Relaxed surfaces of Na2CdS2O8 (C2/c)

Miller indices refer to the conventional cell with roughly a = 10.1 Å, b = 8.2 Å, c = 8.7 Å, beta = 114.6°. A slab's termination, or an adsorbate's site, needn't be the most stable one. Unless it was free, the lattice is the bulk crystal's, which may come from another functional.

A (001) slab (4 Cd, 8 Na, 32 O and 8 S atoms), relaxed in r2SCAN:
52
Lattice="6.5801 0 0 -1.3775 6.4342 0 0 0 29.9367" pbc="T T F"
O 2.067 4.24 7.805
Na 3.505 1.975 7.862
O 3.295 6.36 8.081
O 1.443 0.213 8.445
O 4.374 4.189 8.475
S 3.104 4.996 8.575
O 0.125 2.19 8.968
Cd 0.047 4.459 9.013
S 1.073 1.186 9.512
O 2.32 1.842 9.98
O 2.646 5.057 9.988
O 0.403 0.452 10.612
Na 4.534 0.789 10.667
O 0.079 4.231 11.321
Na 2.512 3.526 11.621
O 4.831 2.733 11.997
S -0.499 3.395 12.407
O 3.827 6.107 12.604
O 2.974 0.442 12.83
O 0.539 2.426 12.842
Cd 0.779 0.131 12.895
O -0.8 4.292 13.56
S 2.706 6.207 13.568
O 2.321 4.843 13.986
Na 3.761 2.976 14.522
O 4.476 0.619 14.714
O 1.192 0.118 15.223
Na 0.529 4.196 15.414
O 1.969 2.329 15.951
S 1.585 0.965 16.368
O 5.091 2.88 16.376
Cd 4.889 0.606 17.041
O 2.694 0.295 17.107
O 3.751 4.746 17.095
O 0.464 1.065 17.333
S 4.79 3.777 17.53
O -0.541 4.439 17.94
Na 1.779 3.645 18.315
O 4.212 2.941 18.616
O 5.265 0.285 19.325
Na -0.243 6.383 19.269
O 1.645 2.115 19.949
O 1.97 5.329 19.956
S 3.218 5.985 20.424
Cd 4.243 2.712 20.923
O 4.165 4.981 20.968
S 1.186 2.176 21.362
O 4.225 0.524 21.492
O -0.083 2.983 21.462
O 0.996 0.811 21.856
O 2.223 2.932 22.131
Na 0.786 5.196 22.075

A (22-1) slab (8 Cd, 16 Na, 64 O and 16 S atoms), relaxed in r2SCAN with the first 46 atoms held:
104
Lattice="6.5801 0 0 -2.0446 15.954 0 0 0 28.5412" pbc="T T F"
O 3.132 11.112 11.713
S 2.102 10.056 11.921
Na 0.197 1.04 12.004
O -0.459 15.128 11.971
S 2.551 3.123 12.279
Cd -1.289 10.602 12.328
Na 5.741 4.196 12.518
O -0.857 8.249 12.505
O 0.941 10.717 12.549
O -1.446 12.991 12.489
O 0.84 6.571 12.792
O 2.638 9.039 12.837
Na 2.62 13.091 12.824
O 3.226 4.296 12.852
Cd 3.07 6.685 13.014
S -0.77 14.164 13.063
Na 3.628 0.293 13.337
O 2.24 2.16 13.371
S -0.322 7.231 13.421
O 5.228 6.175 13.629
O 0.489 13.805 13.727
O 5.38 1.848 13.81
O -1.691 14.855 13.987
O 5.051 10.743 14.554
O 0.024 7.795 14.732
O 2.87 11.793 14.814
O 0.176 3.469 14.912
S 5.726 2.413 15.12
O 3.164 7.484 15.17
Na 1.776 9.351 15.204
Cd 2.334 2.959 15.528
S 4.13 11.434 15.478
O 2.766 0.605 15.704
O 4.564 3.073 15.749
O 2.178 5.347 15.689
Na 0.74 12.507 15.717
O 6.261 1.395 16.036
Na -0.337 5.448 16.024
O 2.419 14.881 15.992
O 4.805 12.607 16.052
Cd 4.648 14.996 16.213
S 2.853 6.52 16.263
Na 5.207 8.604 16.537
O 3.819 10.47 16.571
S 1.257 15.541 16.621
O 0.227 14.485 16.828
O 0.28 0.858 7.425
O 0.053 10.685 8.283
O 4.182 10.838 8.395
O 1.811 2.468 8.46
S 0.598 1.587 8.614
O 4.722 6.804 8.781
O 6.092 2.571 9.019
Na 2.112 11.826 9.034
S -1.117 10.892 9.127
Cd 3.899 2.362 9.169
Na 3.513 8.716 9.248
O 4.038 0.126 9.302
O 3.535 4.707 9.26
O 3.544 14.195 9.371
Na 0.983 4.387 9.516
O 0.829 0.689 9.792
S 4.299 5.852 9.821
O -0.984 12.152 9.898
Cd -0.892 14.386 9.865
O 1.29 13.874 9.978
S 2.405 14.878 10.034
O -1.198 9.788 10.178
Na -0.01 7.879 10.365
O 5.512 5.377 10.536
O 1.765 9.455 10.615
O 3.383 6.601 10.752
O 3.498 2.429 11.372
O 2.745 15.187 11.446
O 1.286 3.469 11.602
O 4.118 6.174 16.939
O 0.614 10.411 17.095
O 1.906 7.214 17.169
O 2.021 3.043 17.789
O 3.639 0.189 17.927
O -0.108 4.267 18.005
Na 5.414 1.765 18.176
O -2.022 15.81 18.363
S 0.954 10.72 18.508
O 2.07 11.724 18.564
O 4.343 13.445 18.643
S 1.105 3.792 18.721
O 4.575 8.955 18.749
Cd 4.252 11.212 18.677
Na 4.421 5.257 19.025
O 1.366 9.518 19.239
O -0.185 11.403 19.17
Na 1.891 0.928 19.293
O 1.869 4.937 19.281
Cd 1.505 7.281 19.372
S 4.476 14.706 19.414
O -0.688 7.072 19.522
Na 1.247 13.772 19.507
O 0.682 2.84 19.76
S 4.806 8.057 19.927
O 3.593 7.175 20.081
O -0.823 14.759 20.147
O 3.307 14.913 20.258
O 5.124 8.785 21.116

A (010) slab (6 Cd, 12 Na, 48 O and 12 S atoms), relaxed in r2SCAN:
78
Lattice="8.798 0 0 -4.4224 9.2285 0 0 0 26.2231" pbc="T T F"
O 6.804 3.827 7.709
O 1.97 5.401 7.709
O 1.032 1.327 7.85
O -1.056 7.902 7.85
Na 3.692 1.061 8.01
Na -3.716 8.168 8.01
Cd -0.012 4.614 8.13
O 4.521 3.139 8.216
O 4.253 6.09 8.216
S 5.912 3.102 8.675
S 2.862 6.126 8.675
O 6.34 1.678 8.757
O 2.435 7.551 8.757
S 0.855 1.589 9.282
S -0.879 7.639 9.282
O 0.261 2.924 9.546
O -0.284 6.305 9.546
O 0.032 0.534 9.923
O 2.203 1.529 9.934
O -2.226 7.7 9.934
O -0.056 8.695 9.923
O 6.009 3.752 10.01
O 2.766 5.477 10.01
Cd 6.599 0 10.263
Na 3.395 3.354 10.618
Na 5.379 5.874 10.618
Na -1.147 3.435 11.63
Na 1.123 5.793 11.63
Cd 2.2 0 11.67
O 4.105 1.537 11.946
O 4.67 7.691 11.946
O 6.539 1.443 12.076
O 2.235 7.786 12.076
O 1.369 3.536 12.161
O -1.393 5.693 12.161
S 5.278 1.817 12.791
S 3.497 7.412 12.791
O 5.38 3.287 13.037
O 3.395 5.941 13.037
O 1.207 1.327 13.186
O -1.23 7.902 13.186
S 1.309 2.798 13.432
S -1.333 6.431 13.432
O 5.217 1.078 14.063
O 0.048 3.172 14.147
O -0.071 6.057 14.147
O 3.557 8.15 14.063
O 2.482 3.077 14.277
O -2.505 6.151 14.277
Na 7.733 1.179 14.593
Cd 4.387 4.614 14.553
Na 1.041 8.049 14.593
Na 3.192 1.26 15.605
Na -3.215 7.968 15.605
Cd -0.012 4.614 15.96
O 0.578 0.863 16.213
O -0.601 8.366 16.213
O 4.384 3.085 16.289
O 6.554 4.08 16.301
O 2.22 5.148 16.301
O 4.391 6.143 16.289
O 6.326 1.691 16.677
O 2.449 7.538 16.677
S 5.731 3.025 16.941
S 3.043 6.204 16.941
S 0.674 1.512 17.548
O 0.247 2.936 17.466
O -0.27 6.292 17.466
S -0.698 7.717 17.548
O 2.065 1.475 18.007
O -2.089 7.753 18.007
Cd 6.599 0 18.094
Na 2.895 3.553 18.213
Na 5.88 5.675 18.213
O 5.554 3.287 18.373
O 3.22 5.941 18.373
O -0.217 0.787 18.514
O 0.194 8.442 18.514

A (111) slab (6 Cd, 12 Na, 48 O and 12 S atoms), relaxed in r2SCAN with the first 28 atoms held:
78
Lattice="6.5801 0 0 -2.246 11.867 0 0 0 27.5458" pbc="T T F"
Na -0.47 10.139 11.532
Na 2.961 8.621 11.712
O 3.796 5.67 12.168
O 1.605 4.761 12.339
O 2.805 11.483 12.276
Cd -0.554 5.559 12.39
O 5.134 2.608 12.881
S 2.635 5.55 13.071
Na 2.62 2.396 13.159
O 4.713 9.153 13.247
O 1.573 9.691 13.241
O 2.87 0.022 13.279
O 2.099 6.889 13.356
S 1.884 11.141 13.379
S 5.81 2.833 14.167
O -0.986 7.085 14.19
O 0.489 2.085 14.267
O -0.459 4.284 14.304
O 2.98 4.822 14.298
Na -1.506 11.579 14.387
S -1.521 8.425 14.475
O 2.559 11.367 14.665
Cd 1.667 8.416 15.156
O -0.491 9.214 15.207
O 4.889 2.492 15.269
O 3.897 8.305 15.378
Na 4.732 5.354 15.834
Na 1.584 3.836 16.014
Na -0.027 1.745 7.661
O -1.471 10.454 7.68
O 2.779 9.797 7.829
O -0.092 4.252 8.134
Cd 0.637 10.126 8.391
O 0.126 7.828 8.469
S 3.921 10.394 8.596
O 1.674 1.872 9.039
O 3.553 11.76 8.996
O 5.026 2.581 9.052
O 4.327 4.896 9.096
Na 4.322 7.143 9.062
S 5.498 4.008 9.187
O 1.869 6.732 9.825
S 0.687 7.596 9.828
O 4.252 9.534 9.758
Na 2.049 4.337 9.863
O 0.476 11.723 9.937
S 2.078 1.171 10.254
O 1.09 8.949 10.351
O -0.428 4.113 10.528
O -0.407 7.08 10.692
Cd 5.314 1.389 10.918
O 3.062 2.004 10.988
O 0.937 0.898 11.164
O 2.423 1.21 16.381
O 0.297 0.104 16.558
Cd 4.625 0.719 16.628
O 1.521 6.895 16.854
O 1.541 9.862 17.017
O 0.023 5.026 17.195
S 1.281 0.937 17.291
O 0.637 2.252 17.609
S 0.426 6.379 17.718
O -0.755 7.243 17.72
Na -0.936 9.638 17.683
O 3.441 4.441 17.788
O 3.367 9.079 18.45
S 2.196 9.967 18.359
O 1.685 0.236 18.507
Na 3.371 6.832 18.484
O 2.667 11.393 18.494
O 4.14 2.215 18.55
S 3.772 3.58 18.95
O 0.988 6.147 19.077
Cd 0.476 3.849 19.155
O 1.205 9.722 19.412
O 4.914 4.178 19.717
Na 3.387 0.363 19.884
O 2.585 3.521 19.866

A (001) slab (6 Cd, 12 Na, 48 O and 12 S atoms), relaxed in r2SCAN with the first 30 atoms held:
78
Lattice="6.5801 0 0 -1.3775 6.4342 0 0 0 37.8707" pbc="T T F"
Na 3.72 2.961 14.528
O 4.582 0.575 14.593
O 1.086 0.163 15.344
Na 0.571 4.21 15.409
O 1.968 2.331 16.026
O 5.108 2.735 16.381
S 1.622 0.968 16.451
O 3.876 4.712 16.861
O 2.783 0.275 17.043
Cd 5.013 0.507 16.952
O 0.592 1.066 17.523
S 4.797 3.721 17.453
O -0.523 4.345 17.878
Na 1.607 3.372 18.495
O 4.121 3.029 18.56
O 5.17 0.099 19.311
Na -0.273 6.19 19.376
O 1.857 5.218 19.993
O 2.119 2.062 20.348
S 3.117 5.841 20.418
O -0.072 2.853 20.828
Cd 4.278 2.621 20.919
O 4.038 4.85 21.01
S 1.09 2.16 21.42
O 4.184 0.393 21.49
O 0.744 0.797 21.845
O 1.625 2.965 22.527
Na 0.763 5.352 22.462
Na 5.572 0.167 23.343
O 4.71 2.553 23.278
O 2.151 4.327 7.654
Na 3.49 2.107 7.85
O 4.669 0.033 8.134
O 1.407 0.315 8.458
O 4.348 4.311 8.647
S 3.06 5.083 8.553
O 0.138 2.318 9
Cd 0.083 4.584 9.105
S 1.072 1.292 9.533
O 2.387 5.117 9.898
O 2.335 1.931 9.983
O 0.407 0.566 10.641
Na 4.506 0.872 10.604
O 0.054 4.252 11.406
Na 2.525 3.639 11.608
O 4.784 2.774 12.062
O 3.732 6.052 12.449
S -0.55 3.435 12.486
O 2.9 0.445 12.863
Cd 0.671 0.177 12.963
O 0.465 2.458 12.962
S 2.677 6.181 13.491
O -0.865 4.351 13.626
O 2.296 4.824 13.935
O -0.962 4.738 23.936
O 2.199 5.211 24.245
S 5.237 3.381 24.379
O 2.246 0.67 24.909
Cd 2.041 2.951 24.907
O -0.188 2.683 25.008
O 4.183 3.511 25.422
S 1.884 6.128 25.384
O 4.508 0.354 25.809
Na -1.191 5.923 26.262
O 1.28 5.31 26.465
O 2.305 2.562 27.23
Na 4.786 2.256 27.267
O 0.376 1.197 27.887
O 5.527 4.445 27.973
S 1.64 1.836 28.338
Cd 1.251 4.979 28.765
O 2.573 0.81 28.871
O 3.566 5.251 29.224
S 4.854 4.48 29.317
O 1.304 2.813 29.413
O 4.622 3.094 29.736
Na 5.801 1.021 30.021
O -0.817 5.235 30.217

A (001) slab (2 Cd, 4 Na, 16 O and 4 S atoms), relaxed in RPBE with the first 10 atoms held:
26
Lattice="6.7746 0 0 -1.4196 6.6242 0 0 0 22.3073" pbc="T T F"
O 2.216 2.143 9.616
S 5.759 3.967 9.637
O 5.435 2.576 10.077
Na 0.061 0.632 10.736
O -0.522 4.818 10.767
O 2.731 4.349 11.54
Na 3.568 1.911 11.572
O 3.549 6.59 12.23
O 1.413 0.399 12.692
S 3.225 5.2 12.67
O 3.259 1.835 7.384
Na 5.709 1.655 7.675
O 1.154 0.652 8.005
S 2.478 1.159 8.452
O 0.048 3.892 8.563
O 4.547 4.63 9.033
O 3.343 0.051 9.053
Cd 2.215 4.431 9.258
Cd -0.005 4.736 13.05
O 0.286 2.492 13.254
O 4.437 4.537 13.274
O 2.161 5.274 13.745
S 1.151 1.384 13.855
O 2.475 1.891 14.302
Na 4.695 0.888 14.632
O 0.371 0.708 14.923

A (001) slab (2 Cd, 4 Na, 16 O and 4 S atoms), relaxed in RPBE with the first 13 atoms held:
26
Lattice="6.7746 0 0 -1.4196 6.6242 0 0 0 22.3073" pbc="T T F"
O 3.259 1.835 6.134
Na 5.709 1.655 6.425
O 1.154 0.652 6.755
S 2.478 1.159 7.202
O 0.048 3.892 7.313
O 3.343 0.051 7.803
O 4.547 4.63 7.783
Cd 2.215 4.431 8.008
O 2.216 2.143 8.366
S 5.759 3.967 8.387
O 5.435 2.576 8.827
Na 0.061 0.632 9.486
O -0.522 4.818 9.517
Na 3.474 1.891 10.36
O 2.661 4.319 10.389
O 3.524 6.575 10.981
O 1.329 0.493 11.456
S 3.23 5.19 11.488
Cd 0.027 4.803 11.821
O 4.459 4.541 12.054
O 0.217 2.558 12.164
O 2.192 5.304 12.589
S 1.111 1.429 12.672
O 2.451 1.916 13.089
Na 4.7 0.951 13.407
O 0.371 0.697 13.731

A (001) slab with H added as an adsorbate (2 Cd, 1 H, 4 Na, 16 O and 4 S atoms, net moment 1 μB), relaxed in RPBE with the first 13 atoms held:
27
Lattice="6.7746 0 0 -1.4196 6.6242 0 0 0 22.3073" pbc="T T F"
O 3.259 1.835 6.134
Na 5.709 1.655 6.425
O 1.154 0.652 6.755
S 2.478 1.159 7.202
O 0.048 3.892 7.313
O 3.343 0.051 7.803
O 4.547 4.63 7.783
Cd 2.215 4.431 8.008
O 2.216 2.143 8.366
S 5.759 3.967 8.387
O 5.435 2.576 8.827
Na 0.061 0.632 9.486
O -0.522 4.818 9.517
Na 3.585 1.822 10.255
O 2.179 4.654 10.419
O 3.782 6.353 11.229
O 4.254 3.891 11.444
S 3.211 4.973 11.47
O 1.558 1.299 11.643
Cd -0.16 4.443 11.998
O 2.567 4.977 12.837
S 1.299 1.298 13.11
H 2.423 3.187 13.428
Na 4.622 0.629 13.544
O -0.015 1.894 13.451
O 1.564 0.019 13.773
O 2.48 2.246 13.758

A (001) slab (2 Cd, 4 Na, 16 O and 4 S atoms), relaxed in RPBE with the first 13 atoms held:
26
Lattice="6.7746 0 0 -1.4196 6.6242 0 0 0 22.3073" pbc="T T F"
O 3.259 1.835 6.134
Na 5.709 1.655 6.425
O 1.154 0.652 6.755
S 2.478 1.159 7.202
O 0.048 3.892 7.313
O 3.343 0.051 7.803
O 4.547 4.63 7.783
Cd 2.215 4.431 8.008
O 2.216 2.143 8.366
S 5.759 3.967 8.387
O 5.435 2.576 8.827
Na 0.061 0.632 9.486
O -0.522 4.818 9.517
Na 3.514 1.884 10.241
O 2.639 4.294 10.314
O 3.522 6.503 11.049
O 1.462 1.205 11.253
S 3.129 5.113 11.467
O 4.289 4.383 12.104
Cd -0.193 4.699 12.144
O 2.02 5.235 12.497
S 1.161 1.385 12.712
O 0.037 2.431 12.875
O 0.562 0.084 13.245
Na 4.743 1.006 13.34
O 2.382 1.769 13.452

A (001) slab (4 Cd, 8 Na, 32 O and 8 S atoms), relaxed in r2SCAN+rVV10:
52
Lattice="6.4173 0 0 -1.1981 6.3045 0 0 0 29.5554" pbc="T T F"
O 2.954 2.066 7.461
Na 5.334 1.234 7.596
O 1.101 0.487 7.919
O 0.091 3.482 8.103
S 2.386 1.035 8.357
O 2.212 6.248 8.501
Cd 2.213 4.01 9.008
O 4.446 4.462 8.99
S 5.648 3.652 9.302
O 2.174 1.699 9.694
O 5.262 2.31 9.8
O 0.043 4.392 10.317
Na 0.284 0.392 10.372
O 2.58 4.017 11.334
Na 3.688 1.755 11.41
O 3.816 6.081 11.846
O 1.716 0.114 12.229
S 3.418 4.748 12.329
O 4.592 3.9 12.644
Cd 0.422 4.23 12.712
O 0.382 2.015 12.794
S 1.391 1.062 13.335
O 2.584 4.913 13.546
O 2.633 1.76 13.724
Na 4.794 0.794 14.242
O 0.784 0.322 14.454
O 0.478 3.946 15.101
Na 2.886 3.474 15.314
O 5.046 2.508 15.832
O 3.897 5.66 16.009
S -0.129 3.206 16.22
Cd 0.84 0.038 16.843
O 0.88 2.253 16.761
O 3.087 0.367 16.911
S 3.064 5.825 17.227
O -0.455 4.154 17.326
O 2.665 4.491 17.709
Na 3.991 2.513 18.146
O 5.1 0.251 18.221
Na 0.978 3.876 19.184
O 0.021 6.181 19.239
O 2.417 1.958 19.756
O 5.505 2.569 19.862
S 2.031 0.616 20.253
Cd 5.466 0.258 20.548
O 2.035 6.111 20.565
O 4.269 4.324 21.054
S 5.294 3.233 21.198
O 1.171 0.786 21.452
O 0.161 3.781 21.636
Na 2.346 3.034 21.96
O 4.725 2.202 22.094

A (22-1) slab (8 Cd, 16 Na, 64 O and 16 S atoms), relaxed in r2SCAN+rVV10 with the first 46 atoms held:
104
Lattice="6.4173 0 0 -2.4601 15.72 0 0 0 28.2349" pbc="T T F"
O 2.842 11.212 11.504
Na 0.296 1.24 11.825
S 1.92 10.077 11.812
O -0.652 15.193 11.898
S 2.542 3.202 12.192
Cd -1.447 10.592 12.176
O -1.566 12.992 12.211
Na 5.572 4.206 12.39
O -1.086 8.231 12.432
O 0.797 6.734 12.541
O 0.764 10.62 12.568
O 2.647 9.122 12.677
Na 2.406 13.147 12.719
O 3.127 4.362 12.898
Cd 3.008 6.761 12.933
S -0.98 14.152 12.917
O 2.213 2.16 13.211
Na 3.725 0.393 13.284
S -0.359 7.276 13.297
O 5.136 6.142 13.606
O 0.261 13.806 13.636
O 5.336 2.02 13.661
O -2.002 14.715 13.835
O -1.475 10.907 14.4
O 0.265 3.76 14.629
O 0.065 7.882 14.574
O 2.68 11.816 14.599
S 5.76 2.626 14.938
O 3.187 7.741 15.024
Na 1.676 9.509 14.95
Cd 2.392 3.141 15.302
O 2.274 5.54 15.337
S 3.921 11.47 15.318
Na 0.534 12.475 15.516
O 2.754 0.779 15.558
O 4.604 3.168 15.694
O 2.176 15.002 15.667
O 0.069 1.671 15.803
Na -0.171 5.696 15.845
S 2.859 6.7 16.043
O -1.911 12.63 16.024
Cd -2.029 15.03 16.059
O 3.593 10.429 16.337
Na -1.313 8.662 16.41
S 1.02 15.545 16.423
O 0.098 14.41 16.731
O 0.183 0.933 7.35
O -0.173 10.286 8.104
O 1.805 2.548 8.235
O 3.834 10.766 8.285
S 0.623 1.651 8.504
O 4.536 6.856 8.7
O 5.988 2.614 9.033
S -1.271 10.721 8.955
Cd 3.81 2.37 9.08
O 3.421 4.714 9.099
Na 3.158 8.644 9.097
Na 1.766 11.699 9.063
O 3.988 0.127 9.257
O 3.222 14.085 9.326
Na 0.993 4.472 9.396
O 0.999 0.763 9.649
O -0.922 12.022 9.585
S 4.125 5.867 9.71
Cd -1.07 14.247 9.842
S 2.114 14.755 10.048
O -1.43 9.726 10.104
O 1.075 13.689 10.222
Na -0.172 7.846 10.29
O 5.338 5.427 10.446
O 1.509 9.447 10.544
O 3.155 6.55 10.64
O 3.581 2.635 11.297
O 2.561 15.224 11.384
O 1.305 3.538 11.464
O 4.096 6.364 16.771
O 1.82 7.267 16.938
O 0.379 10.398 16.851
O 2.246 3.352 17.595
O 3.892 0.455 17.691
O 0.062 4.475 17.789
Na 5.573 2.056 17.945
O 1.865 11.933 18.013
O 0.413 0.176 18.131
S 0.827 10.867 18.187
Cd 4.011 11.375 18.393
S 1.276 4.035 18.525
O 4.402 9.139 18.586
O 3.862 13.6 18.65
Na 4.408 5.43 18.839
O -0.281 11.537 18.909
O 1.413 9.775 18.978
Na 2.242 1.258 19.138
O 1.979 5.188 19.136
O -0.587 7.288 19.202
Cd 1.591 7.532 19.155
Na 1.175 13.922 19.172
S -2.205 14.901 19.28
O 0.865 3.046 19.535
S 4.777 8.251 19.73
O -0.894 14.856 19.95
O 3.596 7.354 20
O 3.114 15.336 20.131
O -1.2 8.969 20.885

A (111) slab (6 Cd, 12 Na, 48 O and 12 S atoms), relaxed in r2SCAN+rVV10 with the first 28 atoms held:
78
Lattice="6.4173 0 0 -2.6416 11.4869 0 0 0 27.5011" pbc="T T F"
Na -0.966 9.92 11.536
Na 2.463 8.239 11.688
O 3.374 5.653 12.157
O 1.297 4.442 12.288
Cd -0.831 5.349 12.405
O 2.301 11.177 12.359
O 4.851 2.681 12.797
S 2.218 5.349 13.036
O 0.951 9.32 13.088
O 2.68 0.052 13.216
Na 2.406 2.356 13.217
O 4.074 8.871 13.233
O 1.492 6.607 13.316
S 1.28 10.754 13.349
S 5.437 2.775 14.152
O -1.193 6.922 14.185
O 0.261 1.989 14.285
O 2.642 4.657 14.268
Na -2.107 11.172 14.284
O -0.652 4.208 14.413
S 4.498 8.179 14.465
O 1.865 10.847 14.704
O 4.415 2.351 15.142
Cd 1.13 8.179 15.096
O -0.997 9.086 15.213
O 3.342 7.875 15.344
Na 4.253 5.289 15.814
Na 1.265 3.608 15.965
Na -0.15 1.7 7.562
O -1.81 10.272 7.68
O 2.374 9.308 7.798
O -0.334 4.184 8.074
Cd 0.28 9.901 8.386
O -0.289 7.581 8.458
S 3.416 10.064 8.57
O 4.624 2.444 8.873
O 2.842 11.372 8.921
O 1.461 1.882 9.02
O 3.879 4.746 8.99
Na 3.774 6.965 8.972
S 5.058 3.871 9.075
Na 1.687 4.22 9.818
S 0.263 7.39 9.823
O 3.818 9.279 9.759
O 1.473 6.558 9.852
O 0.071 11.482 9.949
S 1.916 1.229 10.244
O 0.641 8.757 10.325
O -0.751 3.918 10.448
O -0.811 6.859 10.698
Cd 5.021 1.4 10.853
O 2.797 2.15 10.998
O 0.782 0.826 11.116
O 2.158 1.215 16.385
O -2.498 11.378 16.503
Cd 4.337 0.642 16.648
O 1.11 6.669 16.803
O 1.05 9.61 17.053
O -0.342 4.772 17.176
S 1.024 0.812 17.257
O 0.228 2.047 17.552
O -1.174 6.97 17.649
O 2.898 4.249 17.742
S 0.036 6.138 17.678
Na -1.388 9.309 17.683
S 1.658 9.657 18.426
O 1.48 0.16 18.481
Na 2.943 6.563 18.529
O 2.837 8.782 18.511
O 3.874 2.156 18.58
O 2.092 11.084 18.628
S 3.3 3.465 18.931
O 0.588 5.947 19.043
Cd 0.019 3.627 19.115
O 0.633 9.345 19.427
O 4.342 4.22 19.703
O 2.109 3.256 19.821
Na 3.091 0.341 19.939

A (11-1) slab (4 Cd, 8 Na, 32 O and 8 S atoms), relaxed in r2SCAN+rVV10 with the first 24 atoms held:
52
Lattice="6.4173 0 0 1.3796 8.8395 0 0 0 26.2156" pbc="T T F"
O 7.214 8.505 11.003
O 1.3 5.146 11.131
O 3.563 4.226 11.266
Cd 3.008 8.669 11.36
S 4.678 0.44 11.518
Na 5.572 6.087 11.755
S 2.542 5.077 11.925
O 3.127 6.412 12.176
O 5.136 8.327 12.208
Na 6.713 3.113 12.275
O 5.102 1.458 12.498
O 1.808 1.485 12.969
O 2.213 4.464 13.247
O 5.336 4.491 13.718
Na 3.725 2.836 13.94
O 6.682 6.461 14.008
O 2.274 8.376 14.04
S 1.48 0.872 14.29
Na 6.246 8.702 14.46
S 5.76 5.509 14.697
O 0.458 1.723 14.949
Cd 2.392 6.12 14.856
O 2.721 0.803 15.084
O 4.604 6.284 15.213
O 4.554 7.413 7.513
O 6.536 1.261 8.232
O 3.519 5.348 8.346
O 1.81 3.018 8.401
Na 6.388 8.503 8.603
S 4.14 6.669 8.695
Na 1.081 5.334 8.853
S 0.636 2.341 9.046
O 6.011 3.426 9.202
Cd 3.814 3.273 9.298
O 5.357 6.445 9.541
O 3.097 7.416 9.464
O 3.966 1.056 10.358
O 1.047 1.911 10.4
O 2.974 4.038 15.815
O 6.472 4.893 15.858
O 6.461 8.343 16.675
O 2.304 7.373 16.752
Cd 6.624 2.676 16.917
O 4.428 2.523 17.013
S 3.385 3.608 17.17
Na 2.94 0.615 17.362
S 7.678 8.12 17.521
Na 5.43 6.285 17.612
O 2.211 2.931 17.814
O 0.503 0.601 17.869
O 3.902 4.688 17.983
O 7.264 7.376 18.702

A (001) slab (6 Cd, 12 Na, 48 O and 12 S atoms), relaxed in r2SCAN+rVV10 with the first 30 atoms held:
78
Lattice="6.4173 0 0 -1.1981 6.3045 0 0 0 37.3492" pbc="T T F"
Na 4.776 0.791 14.263
O 0.803 0.267 14.352
O 0.459 4.001 15.204
Na 2.904 3.477 15.292
O 5.049 2.483 15.827
O 4.013 5.639 16.025
S -0.127 3.15 16.263
O 3.134 0.314 16.75
O 0.894 2.168 16.702
Cd -0.276 6.226 16.726
S 3.092 5.798 17.19
O -0.455 4.026 17.427
O 2.668 4.454 17.625
O 5.016 0.228 18.249
Na 4.045 2.532 18.16
O 0.085 6.174 19.101
Na 1.057 3.87 19.189
O 2.434 1.948 19.724
O 5.557 2.376 19.922
S 2.01 0.603 20.159
Cd 5.378 0.176 20.623
O 4.207 4.234 20.647
O 1.968 6.088 20.599
S 5.229 3.252 21.087
O 1.088 0.762 21.324
O 0.053 3.919 21.522
O 4.643 2.401 22.145
Na 2.198 2.925 22.057
O 4.298 6.135 22.998
Na 0.326 5.611 23.086
O 2.96 2.03 7.388
Na 5.319 1.278 7.573
O 1.087 0.502 7.922
O 0.07 3.521 8.125
S 2.376 1.063 8.333
O 2.189 6.275 8.553
O 4.42 4.479 9.014
Cd 2.177 4.061 9.055
S 5.623 3.669 9.324
O 2.161 1.789 9.64
O 5.239 2.319 9.799
Na 0.25 0.402 10.326
O 0.007 4.397 10.356
Na 3.654 1.757 11.387
O 2.585 4.028 11.364
O 3.8 6.105 11.872
O 1.724 0.207 12.134
S 3.391 4.778 12.363
O 4.561 3.946 12.734
O 0.374 2.08 12.827
Cd 0.373 4.317 12.783
S 1.394 1.101 13.286
O 2.524 4.959 13.561
O 2.632 1.779 13.715
O 2.47 4.623 23.634
O 2.578 1.443 23.788
S 3.708 5.301 24.063
O 4.728 4.322 24.522
Cd 4.729 2.084 24.566
O 0.54 2.456 24.615
S 1.71 1.624 24.986
O 3.378 6.194 25.215
O 1.302 0.297 25.477
O 2.517 2.374 25.985
Na 1.447 4.645 25.963
O 5.095 2.005 26.993
Na 4.851 6 27.023
O -0.137 4.083 27.55
O 2.94 4.612 27.709
S 5.896 2.733 28.025
O 0.682 1.923 28.335
Cd 2.925 2.341 28.294
O 2.912 0.127 28.796
S 2.726 5.339 29.016
O 5.031 2.881 29.224
O 4.015 5.9 29.427
Na -0.217 5.124 29.777
O 2.142 4.372 29.961
